Relaxed structures: I-42m Cu2HgGeS4(001) on I-42m Cu2CdGeSe4(001)

1 cell of Cu2HgGeS4(001) on 1 of Cu2CdGeSe4(001), with [010] along [100]; the film is strained by +4.8% and +4.8% in the plane and −6.8% along its normal. The learned potential PET-MAD placed the film on the substrate, for up to three pairs of terminations. DFT then relaxed up to 6 Å on each side of the interface, with the rest of the substrate held and the rest of the film rigid, and the same atoms of each slab alone.

The interface (4 Cd, 18 Cu, 9 Ge, 5 Hg, 20 S and 16 Se atoms), relaxed in r2SCAN+rVV10:
72
Lattice="5.754 0 0 0 5.754 0 0 0 57.6" pbc="T T F"
Cu 2.879 0.012 6.729
Se 4.601 1.435 6.784
Se 1.166 4.33 6.782
Cd 2.874 2.876 8.237
Ge 5.753 5.752 8.31
Se 1.338 1.329 9.798
Se 4.413 4.424 9.798
Cu 2.877 0 11.048
Cu 0 2.877 11.048
Se 4.204 1.55 12.311
Se 1.55 4.204 12.311
Cd 0 0 13.807
Ge 2.877 2.877 13.807
Se 1.55 1.55 15.303
Se 4.204 4.204 15.303
Cu 2.877 0 16.566
Cu 0 2.877 16.566
Se 4.427 1.327 17.83
Se 1.327 4.427 17.83
Ge 0 0 19.326
Cd 2.877 2.877 19.326
Se 1.327 1.327 20.822
Se 4.427 4.427 20.822
Cu 2.878 0 22.083
Cu 0.001 2.878 22.082
Se 4.208 1.548 23.339
Se 1.55 4.205 23.34
Ge 2.878 2.872 24.828
Cd 5.753 5.75 24.841
Se 1.556 1.548 26.31
Se 4.205 4.192 26.31
Cu 0.004 2.871 27.622
Cu 2.881 5.747 27.61
S 4.466 1.284 28.656
S 1.295 4.459 28.654
Hg 2.866 2.861 30.011
Ge 5.753 5.741 29.994
S 1.292 1.274 31.33
S 4.464 4.449 31.324
Cu 0.001 2.863 32.415
Cu 2.879 5.738 32.419
S 4.169 1.575 33.497
S 1.585 4.151 33.499
Ge 2.877 2.863 34.841
Hg 5.752 5.739 34.842
S 1.59 1.569 36.181
S 4.165 4.153 36.182
Cu 0.002 2.861 37.273
Cu 2.879 5.739 37.276
S 4.462 1.274 38.367
S 1.292 4.452 38.364
Hg 2.875 2.862 39.71
Ge 0 5.74 39.709
S 4.467 4.446 41.049
S 1.288 1.276 41.05
Cu 0.002 2.861 42.143
Cu 2.879 5.738 42.141
S 4.169 1.575 43.232
S 1.585 4.151 43.234
Ge 2.877 2.863 44.576
Hg 5.752 5.739 44.577
S 1.59 1.569 45.917
S 4.165 4.153 45.918
Cu 0.002 2.861 47.001
Cu 2.881 5.739 47.015
S 4.457 1.29 48.087
S 1.298 4.439 48.08
Ge 0.001 5.739 49.406
Hg 2.871 2.864 49.562
S 1.206 1.291 50.807
S 4.562 4.421 50.805
Cu 2.878 5.726 50.871

The strained slab of I-42m Cu2HgGeS4(001) alone (10 Cu, 5 Ge, 5 Hg and 20 S atoms), relaxed in r2SCAN+rVV10:
40
Lattice="5.754 0 0 0 5.754 0 0 0 35.84" pbc="T T F"
Cu 2.878 5.752 6.734
S 4.56 1.3 6.804
S 1.204 4.438 6.804
Hg 2.871 2.859 8.083
Ge -0.001 5.741 8.207
S 1.288 1.283 9.539
S 4.464 4.441 9.533
Cu 0 2.864 10.628
Cu 2.878 5.739 10.612
S 4.169 1.575 11.712
S 1.585 4.151 11.714
Ge 2.877 2.863 13.056
Hg 5.752 5.739 13.057
S 1.59 1.569 14.396
S 4.165 4.153 14.397
Cu 0.002 2.861 15.488
Cu 2.879 5.739 15.49
S 4.462 1.274 16.581
S 1.292 4.452 16.579
Hg 2.875 2.862 17.924
Ge 0 5.74 17.924
S 1.288 1.276 19.265
S 4.467 4.446 19.264
Cu 0.002 2.861 20.358
Cu 2.879 5.738 20.356
S 4.169 1.575 21.447
S 1.585 4.151 21.449
Ge 2.877 2.863 22.791
Hg 5.752 5.739 22.792
S 1.59 1.569 24.132
S 4.165 4.153 24.133
Cu 0.002 2.861 25.215
Cu 2.881 5.739 25.229
S 4.457 1.29 26.302
S 1.298 4.439 26.295
Ge 0.001 5.739 27.621
Hg 2.871 2.864 27.777
S 1.206 1.291 29.021
S 4.562 4.421 29.02
Cu 2.878 5.726 29.086
